Relaxed structures from a DFT study of interstitial S inside the layer in free-standing monolayer 1T-PtS2

They can include metastable forms and reference structures, such as a clean host or a free molecule. Learned potentials proposed many of the starting structures, and made any amorphous part.

A slab (Pt25S51, charge +2, net moment 2 μB), relaxed in r2SCAN+rVV10:
76
Lattice="17.6178 0 0 -8.8089 15.2574 0 0 0 18" pbc="T T F"
S 15.405 1.284 7.476
S 1.913 0.929 7.61
S 8.967 13.163 7.632
S 5.286 0.986 7.737
S 8.793 1.003 7.729
S 12.279 1.034 7.69
S 3.493 4.016 7.702
S -0.03 4.057 7.671
S 7.01 4.058 7.71
S 10.526 4.08 7.683
S 14.028 4.113 7.655
S -1.753 7.129 7.717
S 1.757 7.118 7.7
S 5.266 7.132 7.704
S 8.787 7.142 7.691
S 12.323 7.134 7.688
S 3.532 10.192 7.709
S 7.075 10.232 7.697
S 10.592 10.171 7.694
S 1.773 13.219 7.748
S 5.303 13.267 7.7
S -3.483 10.172 7.755
S 0.02 10.172 7.754
S -5.201 13.175 7.761
S -1.737 13.196 7.777
S -8.664 15.207 8.195
Pt 14.064 0.055 8.94
Pt 1.71 3.004 8.94
Pt 12.284 3.08 8.926
Pt 15.778 3.085 8.909
Pt -0.001 6.091 8.944
Pt 3.515 6.083 8.939
Pt 7.031 6.108 8.94
Pt 10.548 6.115 8.929
Pt 14.078 6.118 8.942
Pt 5.305 9.177 8.941
Pt 8.815 9.168 8.942
Pt 10.564 0.005 8.981
Pt 5.268 3.034 8.967
Pt 8.784 3.057 8.952
Pt -5.269 9.142 8.964
Pt -1.736 9.14 8.994
Pt 1.787 9.147 8.965
Pt -6.969 12.165 8.993
Pt -3.472 12.173 9.039
Pt 0.032 12.196 9.011
Pt 3.551 12.22 8.967
Pt 7.085 12.276 8.952
Pt -5.235 15.197 9.016
Pt -1.749 15.244 9.002
S 3.491 2.009 10.225
S 7.036 2.043 10.22
S 10.551 2.058 10.2
S 14.037 2.084 10.197
S 1.755 5.016 10.154
S -1.784 5.097 10.193
S 5.276 5.075 10.191
S 8.791 5.098 10.181
S 12.303 5.103 10.176
S -3.523 8.123 10.215
S 0.034 8.103 10.214
S 3.562 8.118 10.176
S 7.059 8.148 10.182
S 10.561 8.136 10.187
S 1.818 11.179 10.226
S 5.363 11.229 10.165
S 8.83 11.204 10.213
S 0.016 14.246 10.246
S 3.537 14.257 10.225
S -0.137 2.29 10.347
S -5.264 11.135 10.25
S -1.715 11.159 10.273
S -3.49 14.234 10.272
Pt 0.18 0.002 10.368
S 6.845 14.223 10.358
S -6.729 13.993 10.524

A slab (Pt25S51, charge +2), relaxed in r2SCAN+rVV10:
76
Lattice="17.6178 0 0 -8.8089 15.2574 0 0 0 18" pbc="T T F"
S 8.795 1.015 7.422
S 12.354 1.039 7.429
S 7.013 4.05 7.439
S 10.582 4.068 7.433
S 5.275 7.111 7.423
S 8.813 7.132 7.433
S 12.341 7.126 7.446
S 3.521 10.171 7.416
S 7.076 10.182 7.43
S 1.759 13.223 7.415
S 5.313 13.24 7.397
S 5.205 1.003 7.495
S 3.47 4.008 7.496
S 14.142 4.039 7.494
S -1.744 7.122 7.493
S 1.738 7.111 7.476
S -3.514 10.187 7.493
S -0.003 10.171 7.467
S 10.567 10.23 7.493
S -1.783 13.208 7.476
S 1.659 0.959 7.637
S 15.92 1.081 7.586
S -0.007 4.065 7.582
S -5.294 13.221 7.582
S 8.895 13.249 7.587
Pt 3.534 12.213 8.648
Pt 7.042 0.004 8.694
Pt 10.571 0.009 8.658
Pt 14.108 0.015 8.69
Pt 5.268 3.043 8.732
Pt 8.8 3.053 8.669
Pt 12.33 3.056 8.705
Pt -3.526 6.11 8.715
Pt 3.524 6.098 8.694
Pt 7.043 6.097 8.67
Pt 10.568 6.102 8.682
Pt -5.282 9.15 8.715
Pt -1.753 9.16 8.729
Pt 1.772 9.162 8.694
Pt 5.293 9.152 8.658
Pt 8.811 9.152 8.705
Pt 0.01 12.213 8.693
Pt 7.067 12.212 8.691
S 8.682 15.187 8.662
Pt 0.001 6.124 8.772
Pt -3.506 12.198 8.771
Pt -1.755 3.078 8.858
Pt 1.729 3.061 8.857
Pt -7.022 12.2 8.858
Pt -5.294 15.225 8.857
S 7.057 2.04 9.936
S 10.559 2.039 9.915
S 5.295 5.092 9.936
S 8.803 5.083 9.915
S 12.316 5.088 9.945
S 3.552 8.142 9.914
S 7.045 8.126 9.915
S 10.563 8.123 9.945
S 1.797 11.211 9.916
S 5.302 11.193 9.887
S 6.955 14.189 9.941
S 0.017 14.264 9.913
S 3.535 14.254 9.887
S 14.046 2.023 10.022
S -1.802 5.127 10.015
S 1.805 5.122 9.996
S -3.536 8.131 9.954
S 0.019 8.166 9.978
S -5.271 11.135 10.015
S -1.728 11.193 9.977
S 8.775 11.154 10.023
S -3.472 14.261 9.995
S 3.534 2.041 10.065
S -0.01 2.539 10.455
S -6.615 13.98 10.456
Pt 0.598 0.344 10.603

A slab (Pt25S51), relaxed in r2SCAN+rVV10:
76
Lattice="17.6178 0 0 -8.8089 15.2574 0 0 0 18" pbc="T T F"
S 2.078 1.201 7.612
S 15.522 1.215 7.608
S 8.812 12.847 7.609
S 5.322 1.041 7.751
S 8.809 1.024 7.773
S 12.295 1.043 7.754
S -0.003 4.089 7.765
S 3.56 4.09 7.751
S 7.057 4.077 7.771
S 10.56 4.077 7.772
S 14.056 4.093 7.756
S -1.765 7.127 7.784
S 1.763 7.127 7.781
S 5.289 7.12 7.772
S 8.809 7.11 7.772
S 12.328 7.12 7.775
S 7.049 10.131 7.752
S 10.571 10.129 7.754
S -3.52 10.168 7.784
S 0 10.174 7.784
S 3.521 10.169 7.781
S -5.269 13.214 7.763
S -1.755 13.224 7.781
S 1.756 13.225 7.782
S 5.27 13.218 7.763
S 0.013 0.002 8.128
Pt 3.567 0.011 8.995
Pt 7.054 0.001 9.026
Pt 10.563 0.002 9.027
Pt 14.05 0.014 8.997
Pt 1.79 3.086 8.996
Pt 5.303 3.064 9.013
Pt 8.808 3.056 9.022
Pt 12.313 3.065 9.016
Pt 15.824 3.088 8.999
Pt -3.527 6.112 9.03
Pt 0 6.114 9.027
Pt 3.526 6.111 9.025
Pt 7.049 6.104 9.022
Pt 10.568 6.104 9.024
Pt 8.809 9.136 9.015
Pt -5.28 9.15 9.029
Pt -1.76 9.157 9.033
Pt 1.761 9.157 9.031
Pt 5.281 9.151 9.026
Pt -3.515 12.203 9.026
Pt 0.001 12.207 9.031
Pt 3.516 12.204 9.025
Pt 7.034 12.166 8.995
Pt 10.585 12.164 8.997
Pt -0.004 0.004 10.268
S 3.54 2.046 10.255
S 7.05 2.037 10.269
S 10.566 2.037 10.27
S 14.075 2.047 10.259
S -1.763 5.1 10.275
S 1.764 5.096 10.269
S 5.287 5.091 10.269
S 8.808 5.088 10.272
S 12.329 5.091 10.272
S -3.519 8.142 10.284
S 0.001 8.14 10.278
S 3.521 8.141 10.279
S 7.045 8.135 10.269
S 10.572 8.135 10.271
S -5.276 11.185 10.273
S -1.76 11.191 10.278
S 1.762 11.191 10.277
S 5.278 11.185 10.269
S 8.809 11.171 10.257
S -3.515 14.239 10.27
S -0.001 14.238 10.28
S 3.513 14.238 10.271
S -0.002 2.298 10.392
S -6.825 14.113 10.385
S 6.819 14.112 10.391

A slab (Pt25S51), relaxed in r2SCAN+rVV10:
76
Lattice="17.6178 0 0 -8.8089 15.2574 0 0 0 18" pbc="T T F"
S 15.567 1.238 7.369
S 8.785 1.027 7.525
S 12.277 1.053 7.489
S 7.023 4.069 7.541
S 10.544 4.095 7.518
S 14.092 4.078 7.546
S 5.283 7.114 7.528
S 8.806 7.138 7.543
S 12.325 7.131 7.542
S 3.527 10.163 7.509
S 7.079 10.177 7.53
S 1.75 13.225 7.52
S 5.294 13.235 7.492
S 1.873 1.007 7.614
S 5.256 1.009 7.593
S -0.006 4.049 7.628
S 3.501 4.025 7.579
S -1.755 7.116 7.574
S 1.752 7.103 7.555
S -3.512 10.178 7.594
S 0 10.164 7.555
S 10.573 10.21 7.591
S -1.771 13.21 7.588
S -5.261 13.211 7.685
S 8.93 13.21 7.66
S 8.691 15.228 8.621
Pt 14.031 0.035 8.721
Pt 3.529 12.21 8.745
Pt 7.057 -0.001 8.811
Pt 10.556 0.008 8.762
Pt 5.28 3.047 8.824
Pt 8.794 3.06 8.775
Pt 12.303 3.069 8.761
Pt 15.809 3.084 8.847
Pt 0.001 6.102 8.832
Pt 3.524 6.096 8.79
Pt 7.041 6.107 8.782
Pt 10.56 6.113 8.786
Pt 14.086 6.111 8.802
Pt -1.747 9.148 8.82
Pt -5.276 9.15 8.822
Pt 1.773 9.151 8.781
Pt 5.293 9.16 8.762
Pt 8.811 9.162 8.81
Pt 0.015 12.202 8.798
Pt 7.058 12.22 8.774
Pt 1.75 3.049 8.892
Pt -7.002 12.188 8.942
Pt -3.49 12.188 8.88
Pt -5.235 15.226 8.937
S 7.06 2.039 10.046
S 10.556 2.041 10.006
S 14.026 2.034 10.026
S 5.289 5.095 10.04
S 8.8 5.09 10.027
S 12.316 5.09 10.03
S 3.543 8.143 10.014
S 7.041 8.141 10.026
S 1.794 11.191 10.015
S 5.297 11.208 9.981
S 0.02 14.239 10.04
S 3.514 14.236 9.998
S 6.924 14.239 9.996
S 3.542 2.041 10.131
S -1.785 5.121 10.089
S 1.784 5.107 10.069
S -3.521 8.133 10.06
S 0.024 8.146 10.056
S 10.569 8.132 10.054
S -5.246 11.129 10.128
S -1.712 11.17 10.083
S 8.778 11.175 10.1
S -3.437 14.232 10.125
S -0.033 2.462 10.424
S -6.591 13.984 10.51
Pt 0.617 0.282 10.631

A slab (Pt25S51), relaxed in r2SCAN+rVV10:
76
Lattice="17.6178 0 0 -8.8089 15.2574 0 0 0 18" pbc="T T F"
S 5.298 7.09 7.147
S 8.808 7.067 7.147
S 12.318 7.09 7.147
S 7.05 10.152 7.123
S 10.566 10.152 7.123
S 7.027 4.014 7.25
S 10.589 4.014 7.25
S -1.756 7.128 7.204
S 1.754 7.128 7.204
S -3.524 10.196 7.173
S -0.001 10.203 7.196
S 3.522 10.196 7.174
S 8.808 1.008 7.281
S 3.502 4.008 7.295
S 14.114 4.008 7.295
S -5.292 13.276 7.29
S -1.769 13.251 7.251
S 1.767 13.251 7.251
S 5.29 13.276 7.29
S 8.808 13.259 7.26
S 5.223 1.008 7.351
S 12.393 1.008 7.351
S -0.001 4.091 7.381
S 1.638 1.022 7.615
S 15.978 1.022 7.615
Pt 3.536 6.123 8.44
Pt 7.048 6.085 8.427
Pt 10.567 6.085 8.427
Pt 14.079 6.123 8.44
Pt 5.29 9.142 8.386
Pt 8.808 9.12 8.371
Pt 12.326 9.142 8.386
Pt -1.768 9.179 8.431
Pt 1.766 9.179 8.431
Pt 7.039 0 8.532
Pt 10.577 0 8.532
Pt 8.808 3.039 8.511
Pt -0.001 6.171 8.513
Pt -3.526 12.207 8.476
Pt -0.001 12.218 8.474
Pt 3.524 12.207 8.476
Pt 7.036 12.153 8.452
Pt 10.579 12.153 8.452
Pt 5.274 3.046 8.558
Pt 12.342 3.046 8.557
Pt -1.757 3.141 8.695
Pt 1.755 3.141 8.695
Pt -5.306 15.244 8.654
Pt 5.304 15.244 8.654
Pt 8.808 15.067 8.853
S 7.05 8.13 9.631
S 10.566 8.13 9.631
S 5.29 5.128 9.718
S 8.808 5.1 9.705
S 12.326 5.128 9.718
S -3.543 8.16 9.654
S -0.001 8.214 9.702
S 3.541 8.16 9.655
S -5.284 11.13 9.676
S 5.282 11.13 9.676
S 8.808 11.11 9.652
S -1.765 11.184 9.7
S 1.762 11.184 9.7
S 7.053 2.037 9.784
S 10.563 2.037 9.784
S -1.812 5.254 9.787
S 1.81 5.254 9.787
S -3.496 14.2 9.789
S -0.001 14.232 9.75
S 3.494 14.2 9.789
S 3.537 2.062 9.895
S 14.079 2.062 9.895
S -6.96 14.018 9.891
S 6.959 14.018 9.891
S -0.001 2.831 10.235
S 0 0.958 10.877

A slab (Pt25S51, charge +1, net moment 1 μB), relaxed in r2SCAN+rVV10:
76
Lattice="17.6178 0 0 -8.8089 15.2574 0 0 0 18" pbc="T T F"
S 15.554 1.315 7.544
S 8.913 12.818 7.544
S 1.859 1.076 7.611
S 5.265 1.009 7.738
S 8.806 1.011 7.74
S 12.334 1.041 7.717
S -0.021 4.12 7.749
S 3.504 4.059 7.739
S 7.023 4.057 7.737
S 10.55 4.072 7.719
S 14.056 4.123 7.71
S 5.276 7.124 7.74
S 8.799 7.105 7.719
S 12.333 7.123 7.727
S 10.597 10.115 7.709
S 3.546 10.191 7.739
S 7.066 10.165 7.716
S -5.254 13.183 7.749
S 1.788 13.237 7.739
S 5.339 13.257 7.707
S -1.747 7.148 7.77
S 1.764 7.142 7.756
S -3.494 10.174 7.77
S 0.023 10.187 7.765
S -1.744 13.218 7.755
S 0.09 0.056 8.155
Pt 14.128 0.052 8.946
Pt 7.107 12.213 8.946
Pt 7.049 -0.001 8.992
Pt 10.591 0.014 8.981
Pt 5.269 3.045 8.988
Pt 1.728 3.076 8.994
Pt 8.797 3.051 8.976
Pt 12.314 3.076 8.964
Pt 15.799 3.141 8.978
Pt -3.527 6.133 8.996
Pt 0.006 6.138 9.017
Pt 3.522 6.109 8.992
Pt 7.039 6.097 8.976
Pt 10.563 6.101 8.968
Pt -5.263 9.14 8.996
Pt 8.819 9.13 8.963
Pt -1.737 9.172 9.02
Pt 1.789 9.177 9
Pt 5.305 9.169 8.982
Pt 10.617 12.115 8.978
Pt -3.492 12.197 9.017
Pt 0.031 12.222 8.999
Pt 3.567 12.234 8.968
Pt -5.283 15.22 8.994
S 3.493 2.019 10.236
S 7.037 2.039 10.23
S 10.57 2.051 10.22
S 14.072 2.076 10.226
S 1.768 5.078 10.234
S 5.282 5.078 10.231
S 8.802 5.084 10.218
S 12.321 5.099 10.221
S 3.551 8.144 10.232
S 7.059 8.132 10.22
S 10.574 8.124 10.221
S 1.814 11.222 10.231
S 5.337 11.224 10.21
S 8.831 11.152 10.225
S -3.53 14.253 10.233
S 0.017 14.265 10.231
S 3.577 14.271 10.21
Pt 0.189 0.113 10.331
S -1.775 5.144 10.27
S -3.507 8.149 10.26
S 0.032 8.164 10.263
S -5.243 11.152 10.27
S -1.724 11.207 10.263
S 6.926 14.173 10.323
S -0.097 2.367 10.456
S -6.81 13.994 10.456

A slab (Pt25S51, charge +2, net moment 2 μB), relaxed in HSE06:
76
Lattice="17.6268 0 0 -8.8134 15.2653 0 0 0 18" pbc="T T F"
S 15.411 1.283 7.484
S 1.902 0.907 7.633
S 8.795 0.998 7.749
S 12.286 1.029 7.709
S 3.486 4.017 7.721
S -0.033 4.065 7.685
S 7.006 4.058 7.723
S 10.525 4.081 7.689
S 14.03 4.116 7.661
S -1.755 7.137 7.732
S 1.754 7.127 7.719
S 5.261 7.14 7.72
S 8.785 7.147 7.698
S 12.326 7.139 7.695
S 3.529 10.201 7.733
S 7.073 10.247 7.715
S 10.595 10.181 7.705
S 8.983 13.204 7.663
S 5.302 13.274 7.727
S 5.279 0.979 7.762
S -3.484 10.18 7.776
S 0.018 10.179 7.779
S -5.2 13.18 7.79
S -1.739 13.201 7.805
S 1.771 13.224 7.775
S -8.653 15.215 8.239
Pt 14.065 0.058 8.941
Pt 1.705 3.011 8.937
Pt 8.783 3.058 8.942
Pt 12.284 3.083 8.914
Pt 15.775 3.096 8.897
Pt -0.006 6.097 8.94
Pt 3.513 6.088 8.935
Pt 7.03 6.112 8.929
Pt 10.548 6.119 8.913
Pt 14.079 6.124 8.929
Pt 5.305 9.183 8.938
Pt 8.816 9.173 8.932
Pt 10.566 0.006 8.981
Pt 5.265 3.035 8.964
Pt -5.275 9.145 8.953
Pt -1.739 9.146 8.994
Pt 1.785 9.154 8.969
Pt -6.97 12.168 8.997
Pt -3.473 12.177 9.046
Pt 0.03 12.202 9.018
Pt 3.551 12.228 8.972
Pt 7.087 12.284 8.955
Pt -5.239 15.198 9.03
Pt -1.752 15.251 9.004
S 1.751 5.017 10.129
S 8.792 5.102 10.147
S 12.303 5.107 10.14
S 5.369 11.237 10.145
S 3.488 2.013 10.206
S 7.037 2.047 10.195
S 10.552 2.064 10.172
S 14.038 2.093 10.165
S -1.792 5.101 10.163
S 5.277 5.079 10.163
S -3.531 8.125 10.188
S 0.03 8.107 10.194
S 3.564 8.122 10.155
S 10.563 8.138 10.152
S 7.062 8.15 10.153
S -5.27 11.133 10.23
S 1.818 11.185 10.212
S 8.833 11.204 10.188
S 0.014 14.255 10.231
S 3.54 14.268 10.208
S -0.152 2.303 10.319
S -1.716 11.161 10.259
S -3.492 14.24 10.261
S 6.854 14.234 10.34
Pt 0.215 0.026 10.398
S -6.719 13.973 10.516

A slab (Pt25S51, charge +2), relaxed in HSE06:
76
Lattice="17.6268 0 0 -8.8134 15.2653 0 0 0 18" pbc="T T F"
S 15.408 1.291 7.491
S 1.901 0.904 7.63
S 12.29 1.026 7.72
S 3.49 4.017 7.718
S -0.034 4.073 7.683
S 7.007 4.052 7.726
S 10.525 4.075 7.694
S 14.025 4.119 7.662
S -1.756 7.142 7.732
S 1.756 7.131 7.716
S 5.263 7.138 7.716
S 8.786 7.141 7.694
S 12.325 7.138 7.694
S 3.531 10.202 7.731
S 7.074 10.241 7.708
S 10.597 10.174 7.7
S 8.987 13.194 7.665
S 5.308 13.276 7.726
S 5.276 0.975 7.772
S 8.796 0.994 7.76
S -3.484 10.182 7.778
S 0.018 10.183 7.78
S -5.201 13.179 7.795
S -1.739 13.202 7.812
S 1.773 13.226 7.78
S -8.653 15.216 8.224
Pt 14.078 0.057 8.947
Pt 1.706 3.019 8.933
Pt 8.784 3.055 8.949
Pt 12.286 3.082 8.921
Pt 15.772 3.109 8.897
Pt -0.005 6.103 8.939
Pt 3.514 6.089 8.931
Pt 7.031 6.108 8.927
Pt 10.548 6.116 8.913
Pt 14.078 6.127 8.93
Pt 5.307 9.181 8.933
Pt 8.817 9.167 8.927
Pt 7.092 12.278 8.95
Pt 10.57 0.004 8.991
Pt 5.264 3.034 8.967
Pt -5.274 9.144 8.953
Pt -1.738 9.149 8.996
Pt 1.787 9.156 8.967
Pt -6.972 12.161 8.996
Pt 0.032 12.203 9.023
Pt 3.555 12.229 8.972
Pt -5.245 15.195 9.037
Pt -1.753 15.25 9.013
Pt -3.474 12.177 9.051
S 1.752 5.023 10.125
S 8.792 5.101 10.149
S 12.304 5.109 10.142
S 7.062 8.147 10.148
S 10.563 8.136 10.149
S 5.373 11.233 10.142
S 3.482 2.016 10.207
S 7.035 2.047 10.203
S 10.554 2.064 10.181
S 14.044 2.096 10.171
S -1.791 5.111 10.164
S 5.276 5.08 10.162
S -3.53 8.127 10.19
S 0.033 8.111 10.194
S 3.566 8.122 10.152
S -5.269 11.129 10.233
S 1.822 11.186 10.212
S 8.833 11.194 10.186
S 0.016 14.255 10.239
S 3.548 14.266 10.213
S -0.15 2.327 10.327
S -1.715 11.162 10.263
S -3.497 14.238 10.269
S 6.875 14.224 10.33
Pt 0.23 0.063 10.379
S -6.741 13.961 10.509

A slab (Pt25S51, charge +1, net moment 1 μB), relaxed in HSE06:
76
Lattice="17.6268 0 0 -8.8134 15.2653 0 0 0 18" pbc="T T F"
S 15.426 1.294 7.495
S 1.905 0.905 7.595
S 8.991 13.149 7.595
S 12.29 1.031 7.73
S 3.493 4.015 7.72
S -0.039 4.069 7.699
S 7.01 4.05 7.741
S 10.524 4.074 7.714
S 14.02 4.118 7.676
S -1.76 7.138 7.74
S 1.755 7.126 7.718
S 5.266 7.131 7.721
S 8.786 7.129 7.706
S 12.32 7.132 7.706
S 3.533 10.201 7.725
S 7.075 10.225 7.697
S 10.595 10.162 7.697
S 5.311 13.283 7.722
S 5.274 0.978 7.777
S 8.795 0.998 7.771
S -3.49 10.181 7.78
S 0.016 10.183 7.775
S -5.21 13.184 7.797
S -1.744 13.206 7.813
S 1.773 13.232 7.779
S -8.674 15.194 8.108
Pt 14.088 0.056 8.947
Pt 1.698 3.01 8.94
Pt 12.29 3.078 8.937
Pt 15.778 3.111 8.912
Pt -0.006 6.1 8.946
Pt 3.511 6.085 8.934
Pt 7.029 6.106 8.94
Pt 10.548 6.114 8.93
Pt 14.078 6.126 8.942
Pt 5.308 9.182 8.93
Pt 8.815 9.167 8.927
Pt 7.102 12.281 8.928
Pt 10.573 0.003 8.997
Pt 5.258 3.03 8.976
Pt 8.783 3.053 8.967
Pt -5.278 9.146 8.958
Pt -1.741 9.15 8.996
Pt 1.787 9.157 8.962
Pt -6.982 12.164 8.984
Pt -3.484 12.181 9.048
Pt 0.03 12.204 9.019
Pt 3.561 12.232 8.964
Pt -5.263 15.197 9.037
Pt -1.76 15.25 9.018
S 1.751 5.019 10.128
S 5.38 11.241 10.13
S 3.473 2.012 10.204
S 7.029 2.041 10.213
S 10.556 2.057 10.195
S 14.051 2.089 10.177
S -1.789 5.113 10.175
S 5.268 5.079 10.17
S 8.789 5.1 10.166
S 12.308 5.109 10.158
S -3.528 8.134 10.197
S 0.033 8.118 10.193
S 3.561 8.126 10.151
S 10.562 8.141 10.157
S 7.057 8.151 10.152
S -5.275 11.137 10.232
S 1.823 11.187 10.204
S 8.829 11.2 10.167
S 0.013 14.248 10.242
S 3.557 14.263 10.209
S -1.716 11.165 10.258
S -3.506 14.236 10.269
S 6.908 14.224 10.323
Pt 0.211 0.081 10.405
S -0.14 2.352 10.372
S -6.754 13.966 10.505

A slab (Pt25S51), relaxed in HSE06:
76
Lattice="17.6268 0 0 -8.8134 15.2653 0 0 0 18" pbc="T T F"
S 15.544 1.21 7.645
S 2.05 1.177 7.657
S 8.825 12.878 7.651
S 5.324 1.038 7.77
S 8.813 1.024 7.789
S 12.301 1.042 7.772
S -0.004 4.095 7.785
S 3.561 4.088 7.768
S 7.06 4.076 7.787
S 10.565 4.078 7.789
S 14.063 4.095 7.776
S -1.765 7.131 7.802
S 1.765 7.13 7.796
S 5.293 7.121 7.786
S 8.814 7.113 7.788
S 12.334 7.122 7.792
S 7.055 10.136 7.769
S 10.579 10.133 7.774
S -3.519 10.171 7.803
S 0.001 10.177 7.801
S 3.522 10.172 7.794
S -5.265 13.214 7.786
S -1.755 13.228 7.799
S 1.756 13.23 7.797
S 5.269 13.222 7.781
S 0.022 0.001 8.1
Pt 3.575 0.004 8.999
Pt 7.06 0 9.021
Pt 10.567 0.001 9.021
Pt 14.05 0.011 8.998
Pt 1.789 3.09 8.997
Pt 5.305 3.063 9.01
Pt 8.812 3.056 9.018
Pt 12.319 3.066 9.013
Pt 15.829 3.096 9.002
Pt -3.529 6.116 9.026
Pt 0 6.119 9.024
Pt 3.529 6.113 9.018
Pt 7.052 6.105 9.017
Pt 10.574 6.106 9.02
Pt 8.814 9.138 9.012
Pt -5.281 9.151 9.026
Pt -1.759 9.16 9.032
Pt 1.763 9.16 9.026
Pt 5.285 9.153 9.018
Pt -3.512 12.205 9.027
Pt 0.002 12.211 9.028
Pt 3.516 12.207 9.02
Pt 7.035 12.168 8.995
Pt 10.599 12.163 9.002
Pt -0.001 0.001 10.234
S 3.542 2.045 10.233
S 7.054 2.036 10.245
S 10.569 2.037 10.246
S 14.08 2.048 10.236
S 1.766 5.101 10.244
S 5.29 5.092 10.243
S 8.812 5.089 10.248
S 12.335 5.094 10.249
S 7.048 8.137 10.243
S 10.578 8.137 10.248
S 5.278 11.186 10.243
S 8.813 11.174 10.235
S -3.509 14.243 10.249
S 3.509 14.241 10.248
S -1.764 5.11 10.255
S -3.519 8.145 10.261
S 0.004 8.145 10.256
S 3.524 8.142 10.251
S -5.271 11.183 10.255
S -1.756 11.194 10.258
S 1.763 11.193 10.253
S 0 14.244 10.256
S -0.004 2.307 10.355
S -6.818 14.112 10.353
S 6.814 14.114 10.351

A slab (Pt25S51), relaxed in HSE06:
76
Lattice="17.6268 0 0 -8.8134 15.2653 0 0 0 18" pbc="T T F"
S 15.484 1.278 7.332
S 8.788 1.026 7.55
S 12.276 1.048 7.511
S 10.541 4.101 7.537
S 3.532 10.167 7.529
S 1.752 13.229 7.548
S 5.299 13.244 7.518
S 5.253 1 7.63
S -0.009 4.041 7.646
S 3.497 4.014 7.608
S 7.018 4.069 7.569
S 14.097 4.083 7.567
S -1.757 7.115 7.597
S 1.755 7.101 7.572
S 5.285 7.119 7.554
S 12.329 7.138 7.568
S 8.807 7.152 7.571
S -3.511 10.182 7.627
S 0.002 10.165 7.58
S 7.089 10.198 7.565
S 10.577 10.23 7.63
S -1.77 13.21 7.622
S 1.846 0.951 7.689
S -5.254 13.209 7.733
S 8.956 13.302 7.759
Pt 14.026 0.041 8.718
Pt 3.533 12.215 8.747
S 8.693 15.235 8.685
Pt 10.559 0.006 8.767
Pt 5.28 3.044 8.834
Pt 8.795 3.062 8.777
Pt 12.302 3.072 8.755
Pt 15.801 3.086 8.837
Pt 0.001 6.098 8.829
Pt 3.524 6.092 8.79
Pt 7.042 6.111 8.787
Pt 10.562 6.118 8.789
Pt 14.091 6.112 8.804
Pt -1.745 9.146 8.826
Pt -5.278 9.154 8.83
Pt 1.777 9.15 8.78
Pt 5.299 9.167 8.764
Pt 8.816 9.173 8.824
Pt 0.019 12.202 8.806
Pt 7.065 12.245 8.79
Pt -1.75 15.259 8.821
Pt 1.742 3.035 8.899
Pt -3.482 12.186 8.901
Pt -6.993 12.199 8.98
Pt -5.227 15.22 8.969
S 7.066 2.037 10.033
S 10.559 2.043 9.985
S 14.024 2.038 9.994
S 1.78 5.097 10.043
S 5.29 5.096 10.023
S 8.803 5.093 10.009
S 12.318 5.09 10.007
S -3.522 8.138 10.047
S 0.029 8.142 10.035
S 3.548 8.142 9.99
S 7.044 8.146 10.012
S 10.574 8.136 10.042
S 1.8 11.189 9.997
S 5.306 11.218 9.96
S 0.019 14.24 10.029
S 3.506 14.234 9.991
S 6.928 14.271 9.973
S 3.543 2.039 10.124
S -1.783 5.127 10.074
S -5.24 11.125 10.127
S -1.702 11.165 10.075
S 8.782 11.186 10.101
S -3.422 14.231 10.128
S -0.047 2.443 10.388
S -6.561 13.971 10.528
Pt 0.662 0.278 10.668

A slab (Pt25S51, charge -1, net moment 1 μB), relaxed in r2SCAN+rVV10:
76
Lattice="17.6178 0 0 -8.8089 15.2574 0 0 0 18" pbc="T T F"
S 5.3 7.092 7.145
S 8.805 7.068 7.144
S 12.314 7.092 7.135
S 7.05 10.152 7.123
S 10.563 10.156 7.123
S 7.018 4.016 7.244
S 10.599 4.023 7.233
S -1.766 7.132 7.187
S 1.758 7.127 7.192
S -3.526 10.185 7.159
S -0.001 10.206 7.189
S 3.526 10.193 7.167
S 1.767 13.249 7.247
S 8.812 1.01 7.283
S 3.509 4.008 7.302
S 14.111 4.011 7.291
S -0.048 4.117 7.328
S -1.768 13.248 7.252
S -5.3 13.275 7.288
S 5.297 13.277 7.292
S 8.81 13.261 7.267
S 5.222 1.005 7.354
S 12.394 1.007 7.35
S 1.644 1.025 7.637
S 15.979 1.03 7.619
Pt 3.537 6.125 8.436
Pt 7.048 6.083 8.426
Pt 10.566 6.085 8.421
Pt 14.078 6.128 8.43
Pt 5.289 9.141 8.386
Pt 8.808 9.121 8.371
Pt 12.327 9.143 8.381
Pt -1.771 9.183 8.422
Pt 1.767 9.177 8.423
Pt 8.813 3.04 8.507
Pt -0.001 6.17 8.497
Pt -3.525 12.201 8.474
Pt 0 12.218 8.472
Pt 3.526 12.205 8.473
Pt 7.038 12.153 8.456
Pt 10.579 12.155 8.458
Pt -1.764 15.256 8.533
Pt 1.768 15.256 8.531
Pt 5.273 3.04 8.56
Pt 12.333 3.044 8.552
Pt -1.753 3.147 8.693
Pt 1.74 3.148 8.699
Pt -5.298 15.239 8.66
Pt 5.309 15.247 8.656
Pt 8.809 15.06 8.863
S 7.05 8.129 9.63
S 10.566 8.13 9.628
S -3.543 8.167 9.646
S 5.29 5.125 9.714
S 8.809 5.096 9.698
S 12.324 5.128 9.707
S -0.001 8.212 9.693
S 3.539 8.167 9.654
S -5.279 11.129 9.674
S 5.278 11.127 9.68
S 8.807 11.108 9.656
S -1.757 11.184 9.704
S 1.766 11.182 9.696
S 7.046 2.028 9.788
S 10.566 2.027 9.791
S -1.808 5.264 9.774
S 1.801 5.259 9.772
S -3.487 14.2 9.793
S 0.006 14.223 9.758
S 3.496 14.197 9.786
S 3.585 2.028 9.916
S 14.067 2.06 9.895
S -6.945 14.017 9.904
S 6.953 14.016 9.899
S -0.01 2.842 10.232
S -0.018 0.963 10.877
